Relaxed crystal structures

Fe2O(SO4)2 (C2/m), relaxed in r2SCAN+U+rVV10:
{"group": "C2/m", "cell": {"a": 12.84, "b": 6.384, "c": 9.86, "beta": 132.38}, "sites": [["Fe", "4i", 0.0511, 0, 0.4065], ["Fe", "4i", 0.3133, 0, 0.8719], ["S", "4i", 0.1652, 0, 0.0392], ["S", "4i", 0.4013, 0, 0.6367], ["O", "4i", 0.0277, 0, 0.8509], ["O", "4i", 0.1282, 0, 0.655], ["O", "4i", 0.2468, 0, 0.4974], ["O", "4i", 0.2813, 0, 0.0398], ["O", "4i", 0.4476, 0, 0.8251], ["O", "8j", 0.0418, 0.3158, 0.3822], ["O", "8j", 0.1782, 0.1861, 0.1373]]}

FeBO3 (R-3c), relaxed in r2SCAN+U+rVV10:
{"group": "R-3c", "cell": {"a": 4.626, "c": 14.461}, "sites": [["Fe", "6b", 0, 0, 0], ["B", "6a", 0, 0, 0.25], ["O", "18e", 0.2976, 0, 0.25]]}

Fe2Si4O11 (P-1), relaxed in r2SCAN+U+rVV10:
{"group": "P-1", "cell": {"a": 5.427, "b": 5.251, "c": 9.637, "alpha": 80.51, "beta": 96.39, "gamma": 121.05}, "sites": [["Fe", "2i", 0.3066, 0.6126, 0], ["Si", "2i", 0.6311, 0.5619, 0.3045], ["Si", "2i", 0.9848, 0.2706, 0.3033], ["O", "1d", 0.5, 0, 0], ["O", "2i", 0.5777, 0.5349, 0.1362], ["O", "2i", 0.0057, 0.39, 0.1355], ["O", "2i", 0.8251, 0.9092, 0.3315], ["O", "2i", 0.3128, 0.4123, 0.3692], ["O", "2i", 0.7984, 0.3831, 0.369]]}

Fe3Si4O12 (P-1), relaxed in r2SCAN+U+rVV10:
{"group": "P-1", "cell": {"a": 5.293, "b": 5.28, "c": 9.389, "alpha": 82.35, "beta": 93.98, "gamma": 120.02}, "sites": [["Fe", "1a", 0, 0, 0], ["Fe", "2i", 0.3463, 0.6922, 0], ["Si", "2i", 0.6578, 0.5905, 0.2992], ["Si", "2i", -0.0029, 0.2696, 0.2986], ["O", "2i", 0.3273, 0.9763, 0.1018], ["O", "2i", 0.6443, 0.6094, 0.1225], ["O", "2i", 0.0067, 0.3335, 0.1221], ["O", "2i", 0.8396, 0.9194, 0.3456], ["O", "2i", 0.3278, 0.4279, 0.3592], ["O", "2i", 0.8159, 0.4037, 0.3592]]}

Fe3Si4O12 (P1), relaxed in r2SCAN+U+rVV10:
{"group": "P1", "cell": {"a": 5.287, "b": 5.294, "c": 9.373, "alpha": 83.99, "beta": 91.92, "gamma": 119.92}, "sites": [["Fe", "1a", 0, 0, 0], ["Fe", "1a", 0.3453, 0.6893, -0.0001], ["Fe", "1a", 0.6556, 0.3117, 0.0004], ["Si", "1a", 0.667, 0.6035, 0.2991], ["Si", "1a", -0.0023, 0.726, 0.7017], ["Si", "1a", 0.0054, 0.2732, 0.2985], ["Si", "1a", 0.3291, 0.3962, 0.7014], ["O", "1a", 0.2996, 0.9582, 0.0995], ["O", "1a", 0.6796, -0.0013, 0.9002], ["O", "1a", 0.6619, 0.636, 0.1225], ["O", "1a", -0.0024, 0.6846, 0.8783], ["O", "1a", 0.0222, 0.3144, 0.1218], ["O", "1a", 0.3181, 0.365, 0.8782], ["O", "1a", 0.8395, 0.9275, 0.352], ["O", "1a", 0.1597, 0.0719, 0.6489], ["O", "1a", 0.3333, 0.4324, 0.3589], ["O", "1a", 0.173, 0.5806, 0.6417], ["O", "1a", 0.8269, 0.4201, 0.3529], ["O", "1a", 0.666, 0.5651, 0.6469]]}

Fe3Si4O12 (P-1), relaxed in r2SCAN+U:
{"group": "P-1", "cell": {"a": 5.305, "b": 5.289, "c": 9.602, "alpha": 83.31, "beta": 93.5, "gamma": 120.08}, "sites": [["Fe", "1a", 0, 0, 0], ["Fe", "2i", 0.346, 0.6919, -0.0001], ["Si", "2i", 0.6567, 0.5993, 0.2927], ["Si", "2i", 0.9964, 0.2787, 0.2924], ["O", "2i", 0.3268, 0.9795, 0.0984], ["O", "2i", 0.6434, 0.6127, 0.1203], ["O", "2i", 0.0063, 0.3372, 0.1201], ["O", "2i", 0.831, 0.9296, 0.3384], ["O", "2i", 0.3268, 0.4311, 0.3517], ["O", "2i", 0.8224, 0.4221, 0.3511]]}

NaFeO2 (R-3m), relaxed in r2SCAN+U+rVV10:
{"group": "R-3m", "cell": {"a": 3.02, "c": 15.965}, "sites": [["Na", "3a", 0, 0, 0], ["Fe", "3b", 0, 0, 0.5], ["O", "6c", 0, 0, 0.2348]]}

FeO2 (C2/m), relaxed in r2SCAN+U+rVV10:
{"group": "C2/m", "cell": {"a": 4.8, "b": 2.871, "c": 4.393, "beta": 89.85}, "sites": [["Fe", "2a", 0, 0, 0], ["O", "4i", 0.3302, 0, 0.2158]]}

FeAsO3 (R-3), relaxed in r2SCAN+U+rVV10:
{"group": "R-3", "cell": {"a": 4.949, "c": 18.927}, "sites": [["Fe", "6c", 0, 0, 0.3331], ["As", "6c", 0, 0, 0.1022], ["O", "18f", 0.3233, -0.0006, 0.0588]]}

Fe4As2O9 (P321), relaxed in r2SCAN+U+rVV10:
{"group": "P321", "cell": {"a": 4.981, "c": 8.608}, "sites": [["Fe", "2c", 0, 0, 0.162], ["Fe", "2d", "1/3", "2/3", 0.1112], ["As", "2d", "1/3", "2/3", 0.6414], ["O", "3e", 0.3098, 0, 0], ["O", "6g", 0.3537, 0.3467, 0.2624]]}
